Relaxed point defects in MgTiO3 (R-3)

Each is one defect in a periodic cell, named by the atoms that it adds and removes. Nearby atoms may have rearranged, and its site needn't be the most stable one. Unless it was free, the lattice is the bulk crystal's, which may come from another functional.

Si in place of one O atom (Mg16O47SiTi16, charge -2), loosely relaxed in r2SCAN:
80
Lattice="-5.0537 -8.7533 0 -10.1075 0 0 -5.0537 -2.9178 -9.2528" pbc="T T T"
Ti -10.061 -8.776 -8.951
Ti -15.159 -8.68 -9.004
Ti -7.539 -4.398 -8.964
Ti -12.534 -4.378 -8.753
O -11.596 -5.982 -8.27
O -14.08 -10.001 -8.178
O -16.807 -8.872 -8.194
O -9.268 -7.264 -8.186
O -9.224 -4.56 -8.221
O -11.837 -2.659 -8.191
O -9.109 -10.159 -8.131
O -11.739 -8.902 -8.132
O -14.455 -7.184 -8.134
O -6.561 -5.745 -8.123
O -14.296 -4.532 -8.095
O -6.88 -2.821 -8.143
Mg -9.882 -2.764 -7.424
Mg -12.658 -7.309 -7.169
Mg -7.458 -7.33 -7.215
Mg -5.079 -2.918 -7.184
Mg -12.579 -10.161 -6.653
Mg -9.895 -6.183 -6.681
Mg -17.722 -10.243 -6.642
Mg -15.197 -5.84 -6.594
Si -11.314 -4.287 -6.292
O -15.898 -10.195 -5.839
O -8.45 -8.58 -5.767
O -8.189 -5.933 -5.764
O -8.525 -2.956 -5.814
O -10.853 -10.258 -5.707
O -13.469 -8.628 -5.718
O -16.142 -7.388 -5.694
O -11.117 -7.431 -5.717
O -5.917 -4.209 -5.702
O -13.787 -2.913 -5.662
O -13.47 -6.038 -5.627
Ti -15.127 -8.856 -4.874
Ti -10.098 -8.76 -4.887
Ti -7.646 -4.315 -4.927
Ti -12.873 -4.411 -4.743
Ti -10.285 -3.015 -4.52
Ti -12.674 -7.315 -4.277
Ti -7.522 -7.275 -4.328
Ti -5.104 -2.892 -4.294
O -9.156 -4.329 -3.609
O -11.664 -8.686 -3.462
O -6.625 -8.685 -3.487
O -9.262 -7.441 -3.538
O -6.881 -5.759 -3.481
O -11.878 -3.119 -3.484
O -6.833 -3.053 -3.507
O -9.465 -1.37 -3.533
O -4.379 -1.35 -3.467
O -14.325 -7.47 -3.43
O -12.019 -5.79 -3.418
O -4.224 -4.232 -3.345
Mg -10.111 -5.822 -2.664
Mg -5.071 -5.86 -2.564
Mg -7.644 -1.456 -2.57
Mg -2.532 -1.474 -2.602
Mg -15.156 -8.768 -2.024
Mg -10.104 -8.742 -2.028
Mg -12.623 -4.37 -1.95
Mg -7.564 -4.36 -2.043
O -8.538 -5.895 -1.154
O -13.336 -8.857 -1.073
O -8.277 -8.802 -1.108
O -10.911 -7.107 -1.146
O -5.867 -7.149 -1.1
O -13.608 -5.915 -1.095
O -5.731 -4.494 -1.12
O -10.762 -4.422 -1.118
O -8.39 -2.757 -1.085
O -3.323 -2.742 -1.123
O -11.066 -1.53 -1.104
O -6.016 -1.512 -1.058
Ti -12.6 -7.324 -0.349
Ti -7.562 -7.266 -0.325
Ti -10.034 -2.868 -0.29
Ti -5.05 -2.921 -0.329

Si in place of one O atom (Mg16O47SiTi16), loosely relaxed in r2SCAN:
80
Lattice="-5.0537 -8.7533 0 -10.1075 0 0 -5.0537 -2.9178 -9.2528" pbc="T T T"
Ti -10.065 -8.78 -8.957
Ti -15.156 -8.651 -9.008
Ti -12.666 -4.265 -8.9
Ti -7.65 -4.328 -8.894
O -14.117 -9.977 -8.158
O -16.814 -8.852 -8.188
O -9.337 -7.211 -8.175
O -11.696 -5.876 -8.211
O -11.903 -2.602 -8.213
O -9.138 -10.118 -8.122
O -11.765 -8.913 -8.147
O -14.498 -7.147 -8.138
O -6.61 -5.664 -8.119
O -14.334 -4.499 -8.116
O -6.927 -2.82 -8.095
O -9.543 -4.442 -8.003
Mg -7.396 -7.27 -7.281
Mg -10.109 -2.544 -7.254
Mg -12.697 -7.371 -7.195
Mg -5.067 -2.91 -7.197
Si -10.997 -4.871 -6.961
Mg -12.595 -10.193 -6.619
Mg -17.762 -10.138 -6.638
Mg -15.122 -5.824 -6.583
Mg -9.687 -6.792 -6.268
O -15.939 -10.237 -5.755
O -8.548 -8.471 -5.778
O -8.106 -5.89 -5.751
O -10.816 -10.373 -5.711
O -13.541 -8.663 -5.727
O -11.241 -7.673 -5.704
O -16.142 -7.381 -5.71
O -13.331 -6.028 -5.725
O -5.867 -4.219 -5.708
O -13.614 -2.959 -5.727
O -8.626 -2.986 -5.746
Ti -12.452 -4.316 -5.012
Ti -15.167 -8.787 -4.884
Ti -7.574 -4.326 -4.911
Ti -10.202 -8.925 -4.756
Ti -7.541 -7.281 -4.297
Ti -12.679 -7.245 -4.334
Ti -4.982 -3.03 -4.314
Ti -10.098 -2.905 -4.295
O -11.866 -5.737 -3.582
O -6.631 -8.666 -3.469
O -14.316 -7.443 -3.461
O -9.274 -7.434 -3.546
O -6.88 -5.743 -3.482
O -9.113 -4.312 -3.541
O -4.036 -4.341 -3.497
O -11.782 -3.077 -3.489
O -6.732 -3.079 -3.512
O -4.352 -1.426 -3.451
O -9.441 -1.321 -3.473
O -11.651 -8.695 -3.433
Mg -10.089 -5.829 -2.641
Mg -5.053 -5.835 -2.599
Mg -7.593 -1.455 -2.578
Mg -2.521 -1.459 -2.569
Mg -12.624 -4.363 -2.061
Mg -15.165 -8.726 -2.005
Mg -10.123 -8.737 -1.965
Mg -7.592 -4.339 -2.034
O -10.93 -7.062 -1.164
O -13.349 -8.809 -1.089
O -5.89 -7.113 -1.097
O -13.627 -5.863 -1.107
O -8.554 -5.875 -1.14
O -10.797 -4.388 -1.124
O -5.772 -4.449 -1.143
O -8.45 -2.71 -1.104
O -3.386 -2.718 -1.052
O -11.149 -1.467 -1.052
O -6.052 -1.526 -1.07
O -8.326 -8.804 -1.041
Ti -12.59 -7.261 -0.349
Ti -7.581 -7.231 -0.298
Ti -5.09 -2.96 -0.35
Ti -10.114 -2.836 -0.293

Si in place of one O atom (Mg16O47SiTi16, charge +2), loosely relaxed in r2SCAN:
80
Lattice="-5.0537 -8.7533 0 -10.1075 0 0 -5.0537 -2.9178 -9.2528" pbc="T T T"
Ti -15.128 -8.8 -8.923
Ti -10.148 -8.755 -8.934
Ti -7.539 -4.342 -8.893
O -9.104 -10.128 -8.158
O -14.147 -10.139 -8.112
O -16.845 -8.982 -8.122
O -11.787 -8.933 -8.121
O -14.47 -7.22 -8.138
O -9.421 -7.185 -8.129
O -6.547 -5.747 -8.102
O -9.273 -4.544 -8.112
O -6.872 -2.82 -8.099
O -11.782 -5.628 -8.008
O -14.081 -4.509 -7.961
O -12 -3.077 -7.963
Mg -12.651 -7.356 -7.225
Mg -7.567 -7.315 -7.2
Mg -10.076 -2.887 -7.207
Mg -5.061 -2.888 -7.211
Si -12.649 -4.457 -6.928
Mg -17.68 -10.196 -6.593
Mg -12.629 -10.232 -6.6
Mg -15.202 -5.883 -6.569
Mg -10.062 -5.873 -6.609
O -13.303 -5.818 -5.873
O -15.859 -10.333 -5.755
O -11.083 -7.375 -5.76
O -13.554 -3.098 -5.829
O -10.784 -10.304 -5.733
O -13.463 -8.579 -5.735
O -8.423 -8.587 -5.744
O -16.166 -7.41 -5.726
O -8.262 -5.927 -5.736
O -5.881 -4.218 -5.732
O -8.609 -3.054 -5.719
Ti -15.165 -8.81 -4.912
Ti -10.094 -8.752 -4.936
Ti -7.556 -4.409 -4.914
Ti -12.405 -4.281 -4.611
Ti -12.642 -7.285 -4.36
Ti -7.553 -7.306 -4.311
Ti -5.008 -2.952 -4.323
Ti -10.034 -2.935 -4.244
O -6.582 -8.667 -3.487
O -11.631 -8.628 -3.526
O -9.241 -7.474 -3.504
O -14.294 -7.385 -3.539
O -11.853 -5.767 -3.51
O -6.86 -5.76 -3.502
O -9.08 -4.343 -3.486
O -6.705 -3.099 -3.52
O -4.334 -1.382 -3.528
O -9.402 -1.274 -3.502
O -4.033 -4.239 -3.423
O -11.715 -3.016 -3.315
Mg -7.553 -1.444 -2.868
Mg -10.064 -5.861 -2.598
Mg -5.033 -5.804 -2.615
Mg -2.521 -1.423 -2.57
Mg -10.073 -8.729 -2.053
Mg -15.164 -8.727 -2.039
Mg -7.556 -4.395 -2.027
Mg -12.614 -4.34 -1.943
O -13.315 -8.786 -1.165
O -8.448 -2.752 -1.15
O -5.989 -1.548 -1.163
O -8.261 -8.846 -1.076
O -10.943 -7.155 -1.051
O -5.877 -7.102 -1.093
O -13.598 -5.879 -1.102
O -8.564 -5.927 -1.084
O -10.803 -4.475 -1.077
O -3.339 -2.743 -1.057
O -5.755 -4.437 -1.046
O -11.045 -1.508 -0.996
Ti -7.568 -7.298 -0.301
Ti -12.658 -7.19 -0.28
Ti -10.15 -2.99 -0.258
Ti -4.947 -2.934 -0.25
Ti -7.54 -1.431 -0.146

Si in place of one O atom (Mg16O47SiTi16, charge +4), loosely relaxed in r2SCAN:
80
Lattice="-5.0537 -8.7533 0 -10.1075 0 0 -5.0537 -2.9178 -9.2528" pbc="T T T"
Ti -15.115 -8.785 -8.932
Ti -10.144 -8.765 -8.929
Ti -7.541 -4.331 -8.922
O -14.128 -10.108 -8.118
O -9.09 -10.121 -8.142
O -16.83 -8.971 -8.122
O -11.778 -8.93 -8.116
O -14.46 -7.203 -8.139
O -9.411 -7.184 -8.146
O -6.539 -5.74 -8.132
O -9.256 -4.549 -8.125
O -6.878 -2.82 -8.114
O -14.073 -4.498 -7.953
O -11.773 -5.588 -7.936
O -11.977 -3.066 -7.914
Mg -10.039 -2.865 -7.289
Mg -5.067 -2.882 -7.252
Mg -12.639 -7.339 -7.249
Mg -7.564 -7.304 -7.23
Si -12.642 -4.385 -6.869
Mg -17.662 -10.19 -6.584
Mg -12.622 -10.218 -6.623
Mg -10.056 -5.9 -6.634
Mg -15.197 -5.845 -6.608
O -16.15 -7.387 -5.754
O -13.288 -5.756 -5.831
O -13.545 -3.126 -5.835
O -15.826 -10.322 -5.711
O -10.781 -10.306 -5.736
O -13.453 -8.557 -5.727
O -8.405 -8.579 -5.744
O -11.087 -7.379 -5.731
O -8.264 -5.936 -5.74
O -5.901 -4.204 -5.742
O -8.643 -3.047 -5.741
Ti -10.058 -8.754 -4.939
Ti -15.182 -8.712 -4.933
Ti -7.572 -4.423 -4.93
Ti -12.614 -4.395 -4.48
Ti -12.601 -7.38 -4.354
Ti -5.081 -2.91 -4.361
Ti -7.575 -7.302 -4.303
Ti -9.986 -2.823 -4.292
O -14.292 -7.426 -3.556
O -4.328 -1.397 -3.553
O -11.617 -8.658 -3.505
O -6.557 -8.665 -3.511
O -9.246 -7.479 -3.504
O -11.881 -5.781 -3.481
O -6.884 -5.747 -3.516
O -9.126 -4.294 -3.534
O -11.727 -3.078 -3.491
O -6.729 -3.093 -3.538
O -9.366 -1.329 -3.482
O -4.093 -4.266 -3.43
Mg -7.524 -1.46 -2.794
Mg -10.056 -5.848 -2.593
Mg -5.065 -5.845 -2.595
Mg -2.508 -1.434 -2.602
Mg -15.156 -8.736 -2.01
Mg -10.059 -8.731 -2.023
Mg -7.557 -4.391 -2.023
Mg -12.611 -4.367 -1.815
O -13.304 -8.8 -1.129
O -8.241 -8.843 -1.096
O -5.871 -7.105 -1.098
O -13.605 -5.907 -1.107
O -8.561 -5.92 -1.1
O -10.777 -4.457 -1.1
O -5.751 -4.432 -1.05
O -8.42 -2.751 -1.138
O -3.342 -2.737 -1.102
O -11.047 -1.535 -1.052
O -5.989 -1.544 -1.139
O -10.938 -7.149 -1.048
Ti -7.562 -7.288 -0.312
Ti -12.644 -7.188 -0.263
Ti -10.141 -2.974 -0.261
Ti -4.939 -2.941 -0.266
Ti -7.541 -1.445 -0.119

Si in place of one O atom (Mg16O47SiTi16, charge -1, atomic moments summing to 2.6 μB), loosely relaxed in r2SCAN:
80
Lattice="-5.0537 -8.7533 0 -10.1075 0 0 -5.0537 -2.9178 -9.2528" pbc="T T T"
Ti -15.187 -8.697 -8.975
Ti -10.078 -8.755 -8.948
Ti -7.524 -4.372 -8.93
O -9.077 -10.162 -8.125
O -14.096 -10.046 -8.146
O -16.811 -8.946 -8.085
O -11.752 -8.902 -8.12
O -14.426 -7.19 -8.135
O -9.376 -7.202 -8.129
O -6.612 -5.762 -8.114
O -14.322 -4.514 -8.088
O -9.256 -4.545 -8.132
O -6.874 -2.831 -8.1
O -11.714 -5.655 -7.998
O -11.826 -3.016 -7.927
Mg -9.884 -2.794 -7.282
Mg -12.651 -7.343 -7.165
Mg -7.525 -7.317 -7.213
Mg -5.045 -2.898 -7.182
Si -11.916 -4.368 -6.908
Mg -17.687 -10.162 -6.579
Mg -12.591 -10.2 -6.641
Mg -9.917 -5.984 -6.618
Mg -15.153 -5.846 -6.619
O -15.838 -10.324 -5.786
O -8.578 -3.03 -5.756
O -10.838 -10.258 -5.723
O -13.461 -8.649 -5.718
O -8.435 -8.558 -5.73
O -16.135 -7.402 -5.735
O -11.071 -7.36 -5.727
O -13.389 -6.04 -5.664
O -8.194 -5.931 -5.728
O -5.862 -4.218 -5.728
O -13.695 -2.849 -5.68
Ti -15.145 -8.792 -4.936
Ti -10.136 -8.756 -4.902
Ti -7.529 -4.353 -4.905
Ti -12.674 -4.337 -4.733
Ti -7.571 -7.297 -4.314
Ti -12.672 -7.243 -4.293
Ti -10.1 -2.923 -4.307
Ti -4.965 -2.926 -4.315
O -9.142 -4.362 -3.576
O -6.768 -3.094 -3.557
O -11.629 -8.667 -3.522
O -6.61 -8.696 -3.518
O -14.342 -7.452 -3.499
O -9.245 -7.449 -3.495
O -6.857 -5.764 -3.494
O -4.347 -1.359 -3.469
O -9.435 -1.344 -3.531
O -11.912 -5.78 -3.437
O -4.12 -4.306 -3.389
O -11.767 -3.091 -3.433
Mg -7.58 -1.465 -2.764
Mg -5.051 -5.851 -2.56
Mg -10.091 -5.846 -2.581
Mg -2.526 -1.461 -2.579
Mg -15.209 -8.741 -2.064
Mg -7.553 -4.389 -2.058
Mg -10.097 -8.756 -2.025
Mg -12.613 -4.404 -1.95
O -13.378 -8.811 -1.3
O -8.422 -2.795 -1.275
O -8.274 -8.82 -1.085
O -5.885 -7.127 -1.091
O -13.63 -5.916 -1.071
O -8.537 -5.908 -1.131
O -10.799 -4.509 -1.073
O -3.359 -2.75 -1.105
O -6.019 -1.551 -1.124
O -11.102 -1.515 -1.083
O -10.907 -7.196 -1.037
O -5.769 -4.442 -1.041
Ti -12.63 -7.322 -0.251
Ti -7.587 -7.268 -0.3
Ti -5.006 -2.882 -0.3
Ti -10.046 -2.865 -0.245
Ti -7.772 -1.387 -0.063

Si in place of one O atom (Mg16O47SiTi16, charge +1, atomic moments summing to 0.9 μB), loosely relaxed in r2SCAN:
80
Lattice="-5.0537 -8.7533 0 -10.1075 0 0 -5.0537 -2.9178 -9.2528" pbc="T T T"
Ti -15.14 -8.748 -8.958
Ti -10.12 -8.742 -8.924
Ti -7.525 -4.352 -8.944
O -9.072 -10.14 -8.153
O -14.332 -4.534 -8.16
O -14.09 -10.062 -8.132
O -16.821 -8.985 -8.12
O -11.76 -8.902 -8.104
O -14.453 -7.219 -8.139
O -9.356 -7.21 -8.147
O -6.587 -5.768 -8.144
O -9.239 -4.555 -8.139
O -6.868 -2.824 -8.118
O -11.67 -5.667 -7.941
O -11.819 -3.012 -7.903
Mg -9.87 -2.811 -7.266
Mg -12.661 -7.344 -7.159
Mg -7.507 -7.333 -7.23
Mg -5.027 -2.907 -7.209
Si -11.916 -4.355 -6.901
Mg -17.682 -10.172 -6.579
Mg -12.587 -10.205 -6.615
Mg -9.899 -6.006 -6.627
Mg -15.155 -5.836 -6.636
O -16.121 -7.408 -5.752
O -15.831 -10.343 -5.737
O -10.825 -10.259 -5.718
O -13.461 -8.64 -5.705
O -8.426 -8.557 -5.733
O -11.072 -7.36 -5.716
O -13.382 -6.026 -5.665
O -8.182 -5.935 -5.732
O -5.875 -4.209 -5.74
O -8.573 -3.03 -5.737
O -13.698 -2.868 -5.663
Ti -15.156 -8.762 -4.929
Ti -10.113 -8.746 -4.906
Ti -7.522 -4.37 -4.907
Ti -12.754 -4.392 -4.741
Ti -12.655 -7.289 -4.289
Ti -7.577 -7.293 -4.31
Ti -10.059 -2.893 -4.287
Ti -5.016 -2.887 -4.315
O -9.149 -4.338 -3.55
O -11.621 -8.663 -3.5
O -6.591 -8.683 -3.518
O -14.338 -7.476 -3.494
O -9.244 -7.45 -3.494
O -11.941 -5.773 -3.464
O -6.873 -5.753 -3.492
O -11.767 -3.102 -3.525
O -6.776 -3.083 -3.534
O -9.409 -1.368 -3.489
O -4.355 -1.356 -3.471
O -4.149 -4.277 -3.415
Mg -7.557 -1.446 -2.72
Mg -5.071 -5.85 -2.583
Mg -10.109 -5.847 -2.602
Mg -2.516 -1.457 -2.618
Mg -15.185 -8.745 -2.031
Mg -10.096 -8.748 -2.016
Mg -12.622 -4.368 -2.001
Mg -7.574 -4.381 -2.036
O -13.343 -8.754 -1.193
O -8.482 -2.786 -1.182
O -8.268 -8.821 -1.086
O -10.935 -7.159 -1.06
O -5.876 -7.11 -1.088
O -13.607 -5.889 -1.116
O -8.562 -5.915 -1.111
O -10.823 -4.485 -1.094
O -3.355 -2.745 -1.128
O -6.018 -1.554 -1.114
O -11.116 -1.539 -1.111
O -5.772 -4.445 -1.032
Ti -7.57 -7.281 -0.308
Ti -12.664 -7.219 -0.317
Ti -10.138 -2.941 -0.284
Ti -4.978 -2.895 -0.307
Ti -7.7 -1.438 -0.002

Si in place of one O atom (Mg16O47SiTi16, charge +3, atomic moments summing to 0.9 μB), loosely relaxed in r2SCAN:
80
Lattice="-5.0537 -8.7533 0 -10.1075 0 0 -5.0537 -2.9178 -9.2528" pbc="T T T"
Ti -15.125 -8.795 -8.928
Ti -10.148 -8.764 -8.932
Ti -7.547 -4.34 -8.905
O -9.101 -10.128 -8.151
O -14.141 -10.125 -8.112
O -16.84 -8.98 -8.119
O -11.784 -8.935 -8.116
O -14.469 -7.215 -8.136
O -9.421 -7.189 -8.134
O -6.548 -5.747 -8.114
O -9.269 -4.549 -8.112
O -6.881 -2.824 -8.103
O -11.781 -5.615 -7.979
O -14.078 -4.509 -7.953
O -11.99 -3.076 -7.939
Mg -12.649 -7.352 -7.235
Mg -7.571 -7.313 -7.215
Mg -10.061 -2.878 -7.242
Mg -5.067 -2.89 -7.231
Si -12.644 -4.427 -6.885
Mg -17.672 -10.195 -6.586
Mg -12.627 -10.231 -6.607
Mg -15.204 -5.869 -6.584
Mg -10.065 -5.89 -6.617
O -13.307 -5.807 -5.853
O -13.55 -3.114 -5.837
O -15.844 -10.332 -5.722
O -10.784 -10.312 -5.732
O -13.464 -8.578 -5.728
O -8.417 -8.587 -5.743
O -16.164 -7.405 -5.74
O -11.09 -7.386 -5.746
O -8.267 -5.935 -5.736
O -5.897 -4.215 -5.736
O -8.633 -3.053 -5.725
Ti -15.177 -8.759 -4.925
Ti -10.079 -8.761 -4.938
Ti -7.569 -4.417 -4.924
Ti -12.496 -4.342 -4.56
Ti -12.62 -7.334 -4.352
Ti -7.57 -7.309 -4.302
Ti -10.027 -2.883 -4.256
Ti -5.041 -2.945 -4.332
O -6.573 -8.669 -3.496
O -11.627 -8.647 -3.514
O -9.248 -7.48 -3.502
O -14.297 -7.415 -3.547
O -11.864 -5.787 -3.496
O -6.876 -5.757 -3.509
O -9.11 -4.318 -3.505
O -6.719 -3.102 -3.527
O -4.336 -1.392 -3.537
O -9.39 -1.309 -3.493
O -4.054 -4.255 -3.428
O -11.721 -3.034 -3.375
Mg -7.54 -1.456 -2.832
Mg -10.063 -5.859 -2.591
Mg -5.048 -5.824 -2.61
Mg -2.522 -1.427 -2.58
Mg -15.163 -8.735 -2.023
Mg -10.07 -8.734 -2.036
Mg -7.557 -4.395 -2.024
Mg -12.616 -4.349 -1.895
O -13.312 -8.796 -1.146
O -8.255 -8.845 -1.082
O -5.878 -7.104 -1.097
O -13.601 -5.893 -1.108
O -8.565 -5.925 -1.09
O -10.796 -4.465 -1.085
O -8.438 -2.755 -1.144
O -3.346 -2.74 -1.076
O -5.994 -1.549 -1.149
O -10.943 -7.157 -1.047
O -5.755 -4.436 -1.047
O -11.046 -1.521 -1.014
Ti -7.567 -7.295 -0.303
Ti -12.654 -7.188 -0.272
Ti -10.149 -2.983 -0.252
Ti -4.949 -2.942 -0.253
Ti -7.546 -1.442 -0.132

La in place of one Ti atom (LaMg16O48Ti15, charge +1, atomic moments summing to 1.8 μB), loosely relaxed in r2SCAN:
80
Lattice="-5.0537 -8.7533 0 -10.1075 0 0 -5.0537 -2.9178 -9.2528" pbc="T T T"
Ti -15.159 -8.755 -8.92
Ti -10.071 -8.783 -8.941
Ti -12.681 -4.396 -8.939
Ti -7.568 -4.328 -8.937
O -11.78 -8.901 -8.155
O -9.402 -7.206 -8.196
O -11.646 -5.76 -8.196
O -6.614 -5.753 -8.155
O -9.271 -4.54 -8.197
O -11.925 -2.855 -8.16
O -14.164 -10.115 -8.129
O -9.124 -10.14 -8.108
O -16.838 -8.936 -8.131
O -14.481 -7.211 -8.13
O -14.325 -4.536 -8.104
O -6.873 -2.833 -8.103
Mg -12.636 -7.287 -7.258
Mg -7.582 -7.301 -7.261
Mg -10.102 -2.916 -7.259
Mg -5.054 -2.918 -7.122
Mg -10.099 -5.83 -6.711
Mg -17.687 -10.224 -6.631
Mg -12.623 -10.205 -6.629
Mg -15.172 -5.83 -6.628
O -8.392 -8.557 -5.8
O -11.098 -7.329 -5.789
O -13.322 -5.961 -5.792
O -8.301 -5.943 -5.776
O -10.912 -4.223 -5.789
O -8.611 -2.988 -5.794
O -15.869 -10.293 -5.736
O -10.79 -10.212 -5.74
O -13.476 -8.6 -5.733
O -16.134 -7.375 -5.734
O -5.971 -4.242 -5.733
O -13.557 -3.052 -5.742
Ti -10.077 -8.669 -5.029
Ti -12.583 -4.439 -5.027
Ti -7.662 -4.372 -5.005
Ti -15.162 -8.765 -4.921
Ti -7.52 -7.262 -4.357
Ti -12.638 -7.355 -4.348
Ti -10.153 -2.908 -4.343
La -5.062 -2.901 -3.841
O -9.271 -7.378 -3.571
O -11.868 -5.79 -3.559
O -9.214 -4.364 -3.567
O -9.154 -9.688 -3.488
O -11.633 -8.694 -3.541
O -6.554 -8.601 -3.493
O -14.275 -7.529 -3.489
O -6.865 -5.732 -3.535
O -13.922 -4.713 -3.489
O -11.826 -3.084 -3.543
O -7.212 -3.086 -3.494
O -9.491 -1.385 -3.493
Mg -5.064 -5.973 -2.565
Mg -10.113 -5.842 -2.552
Mg -7.694 -1.39 -2.572
Mg -2.396 -1.398 -2.564
Mg -15.158 -8.753 -1.977
Mg -10.097 -8.705 -1.974
Mg -12.592 -4.41 -1.982
Mg -7.632 -4.387 -1.99
O -3.416 -2.74 -1.252
O -6.024 -1.589 -1.252
O -5.718 -4.43 -1.242
O -13.337 -8.847 -1.094
O -8.254 -8.804 -1.066
O -10.949 -7.121 -1.106
O -5.883 -7.133 -1.091
O -13.604 -5.952 -1.071
O -8.572 -5.92 -1.108
O -10.799 -4.463 -1.103
O -8.461 -2.749 -1.071
O -11.095 -1.528 -1.09
Ti -12.614 -7.316 -0.274
Ti -7.572 -7.26 -0.274
Ti -10.136 -2.927 -0.273
Ti -5.053 -2.916 -0.343

La in place of one Ti atom (LaMg16O48Ti15, charge +3), loosely relaxed in r2SCAN:
80
Lattice="-5.0537 -8.7533 0 -10.1075 0 0 -5.0537 -2.9178 -9.2528" pbc="T T T"
Ti -10.077 -8.761 -8.997
Ti -12.658 -4.378 -8.954
Ti -15.167 -8.749 -8.91
Ti -7.485 -4.27 -8.828
O -9.087 -10.094 -8.157
O -11.761 -8.907 -8.161
O -14.437 -7.217 -8.15
O -9.376 -7.184 -8.243
O -11.612 -5.745 -8.234
O -9.238 -4.534 -8.228
O -11.887 -2.828 -8.218
O -14.153 -10.123 -8.13
O -16.841 -8.908 -8.14
O -6.565 -5.741 -8.087
O -14.291 -4.522 -8.084
O -6.8 -2.854 -7.955
Mg -12.584 -7.285 -7.299
Mg -7.59 -7.285 -7.292
Mg -10.089 -2.92 -7.26
Mg -4.933 -2.854 -7.132
Mg -17.635 -10.187 -6.656
Mg -15.092 -5.921 -6.66
Mg -10.043 -5.779 -6.736
Mg -12.631 -10.234 -6.601
O -13.242 -5.995 -5.872
O -10.79 -10.23 -5.751
O -8.406 -8.557 -5.802
O -11.057 -7.249 -5.825
O -10.955 -4.211 -5.83
O -13.54 -2.968 -5.757
O -15.832 -10.323 -5.741
O -13.45 -8.605 -5.735
O -16.089 -7.418 -5.742
O -8.255 -5.937 -5.748
O -8.587 -3.053 -5.738
O -5.656 -4.496 -5.315
Ti -10.165 -8.637 -5.139
Ti -12.618 -4.422 -5.111
Ti -15.093 -8.82 -4.898
Ti -7.76 -4.381 -4.76
Ti -7.411 -7.313 -4.473
Ti -12.666 -7.29 -4.352
Ti -10.235 -2.923 -4.343
O -4.673 -4.87 -4.237
La -4.976 -2.659 -3.71
O -11.62 -8.661 -3.63
O -9.306 -4.411 -3.582
O -11.96 -3.079 -3.576
O -6.509 -8.628 -3.505
O -14.272 -7.546 -3.484
O -12.082 -5.671 -3.535
O -9.503 -1.439 -3.486
O -9.147 -9.209 -3.363
O -9.155 -7.715 -3.446
O -7.061 -5.835 -3.437
O -7.1 -3.12 -3.442
Mg -5.201 -6.009 -2.615
Mg -10.22 -5.843 -2.558
Mg -7.684 -1.397 -2.606
Mg -2.354 -1.345 -2.492
Mg -15.139 -8.76 -1.953
Mg -12.544 -4.39 -1.939
Mg -7.654 -4.364 -1.937
Mg -10.098 -8.702 -1.619
O -3.515 -2.758 -1.465
O -6.022 -1.604 -1.281
O -13.637 -5.918 -1.168
O -5.73 -4.456 -1.238
O -13.312 -8.834 -1.122
O -5.881 -7.152 -1.077
O -10.979 -7.061 -1.122
O -8.599 -5.943 -1.123
O -10.782 -4.439 -1.09
O -8.463 -2.722 -1.073
O -8.203 -8.818 -0.966
O -11.103 -1.524 -1.038
Ti -12.662 -7.283 -0.304
Ti -7.574 -7.205 -0.26
Ti -5.043 -2.942 -0.348
Ti -10.106 -2.919 -0.25

La in place of one Ti atom (LaMg16O48Ti15, charge +2, atomic moments summing to 0.9 μB), loosely relaxed in r2SCAN:
80
Lattice="-5.0537 -8.7533 0 -10.1075 0 0 -5.0537 -2.9178 -9.2528" pbc="T T T"
Ti -10.06 -8.756 -8.984
Ti -15.149 -8.759 -8.921
Ti -12.656 -4.37 -8.942
Ti -7.508 -4.294 -8.868
O -11.748 -8.913 -8.153
O -9.376 -7.191 -8.221
O -11.613 -5.75 -8.232
O -9.236 -4.542 -8.204
O -11.895 -2.826 -8.191
O -14.144 -10.115 -8.111
O -9.086 -10.099 -8.148
O -16.832 -8.907 -8.149
O -14.439 -7.219 -8.145
O -6.562 -5.741 -8.103
O -14.294 -4.52 -8.084
O -6.814 -2.863 -7.986
Mg -12.579 -7.299 -7.294
Mg -7.571 -7.279 -7.252
Mg -10.08 -2.92 -7.262
Mg -4.947 -2.849 -7.122
Mg -10.058 -5.814 -6.715
Mg -17.645 -10.189 -6.648
Mg -12.611 -10.221 -6.582
Mg -15.096 -5.933 -6.65
O -13.226 -5.999 -5.89
O -8.403 -8.54 -5.822
O -11.072 -7.302 -5.805
O -8.248 -5.906 -5.768
O -10.946 -4.216 -5.831
O -13.536 -2.993 -5.763
O -15.848 -10.305 -5.726
O -10.782 -10.241 -5.704
O -13.465 -8.601 -5.721
O -16.127 -7.401 -5.72
O -8.586 -3.027 -5.739
O -5.678 -4.504 -5.334
Ti -10.102 -8.649 -5.065
Ti -12.608 -4.435 -5.113
Ti -15.137 -8.754 -4.897
Ti -7.784 -4.385 -4.771
Ti -12.64 -7.319 -4.355
Ti -7.544 -7.309 -4.364
O -4.688 -4.926 -4.288
Ti -10.236 -2.884 -4.343
La -5.003 -2.741 -3.681
O -11.621 -8.676 -3.558
O -9.32 -7.353 -3.601
O -9.307 -4.376 -3.588
O -11.95 -3.1 -3.565
O -9.077 -9.52 -3.464
O -6.525 -8.594 -3.473
O -14.267 -7.547 -3.482
O -12.109 -5.679 -3.533
O -9.517 -1.424 -3.465
O -7.048 -5.805 -3.429
O -7.133 -3.113 -3.432
Mg -5.199 -6.022 -2.621
Mg -10.201 -5.831 -2.598
Mg -7.69 -1.393 -2.588
Mg -2.368 -1.369 -2.516
Mg -15.14 -8.758 -1.951
Mg -10.083 -8.653 -1.926
Mg -12.529 -4.402 -1.923
Mg -7.635 -4.369 -1.925
O -3.443 -2.772 -1.354
O -5.697 -4.435 -1.259
O -5.983 -1.575 -1.28
O -13.624 -5.929 -1.16
O -13.315 -8.839 -1.103
O -10.958 -7.075 -1.125
O -5.88 -7.147 -1.077
O -8.573 -5.935 -1.096
O -10.759 -4.443 -1.102
O -8.447 -2.724 -1.061
O -11.093 -1.526 -1.053
O -8.228 -8.81 -1.001
Ti -12.629 -7.287 -0.302
Ti -7.571 -7.233 -0.252
Ti -10.102 -2.917 -0.251
Ti -5.031 -2.905 -0.339
